Computed properties of CsRb3Pd2H4 (Amm2)

This crystal was modelled from Cs2PdH2 (I4/mmm; itself a constructed crystal) by replacing 75% of the Cs by Rb in an ordered pattern.

Structure relaxed by HSE06 in the program VASP. Relaxed separately: r2SCAN (VASP) and the machine-learned potential MACE-MPA-0.

Computing times, on virtual CPUs of a shared Intel Xeon server
Method | k-points | One run
HSE06 (VASP) | 2×2×2 | not given
r2SCAN (VASP) | 4×4×4 | not given
SCAN (GPAW) | 4×4×4 | 6.4 min on 2 CPUs
MACE-MPA-0 | n/a | under 1 s on 1 CPU
One run is the wall time to compute the 10-atom cell from scratch, at fixed geometry with those k-points, plus any analysis of its bands, orbitals and charges, which differs between methods. Semilocal runs correct the energies, forces and stresses of HSE06 (VASP) for a coarse k-mesh, and a single run's time leaves them out.

The HSE06 k-mesh is coarse, which can put its gap about 0.1 eV off.

The crystal is orthorhombic, Amm2 (No. 38), with a = 6.216 Å, b = 6.223 Å, c = 13.046 Å. Its sites are H 2a (0, 0, 0.1250), 2b (1/2, 0, 0.6349), 2b (1/2, 0, 0.3749), 2a (0, 0, 0.8640); Pd 2a (0, 0, 0.9943), 2b (1/2, 0, 0.5041); Rb 2a (0, 0, 0.3643), 2b (1/2, 0, 0.8644), 2a (0, 0, 0.6339); Cs 2b (1/2, 0, 0.1403).

Property | HSE06 | r2SCAN | MACE-MPA-0
Band gap (eV) | 1.64 | 1.24 | n/a
Formation energy (eV/atom) | −0.307 | −0.293 | −0.250
Volume per atom (Å³) | 25.23 | 24.63 | 25.00
Bulk modulus (GPa) | 14 | 16 | n/a
Harmonic-mean electron mass (m_e) | n/a | 0.369 | n/a
Harmonic-mean hole mass (m_e) | n/a | 2.28 | n/a

In HSE06 the gap is indirect. LDA in the program GPAW disagrees on the volume per atom, giving 21.93 Å³. N12 in the program VASP disagrees on the formation energy, giving −0.092 eV/atom.

At 0 K, PBEsol in the program VASP finds no imaginary vibration at the zone centre, though MACE-MPA-0 finds almost no stiffness against one strain. Its HSE06 energy of mixing from Cs2PdH2 and Rb2PdH2 in the I4/mmm structure is +5 meV/atom.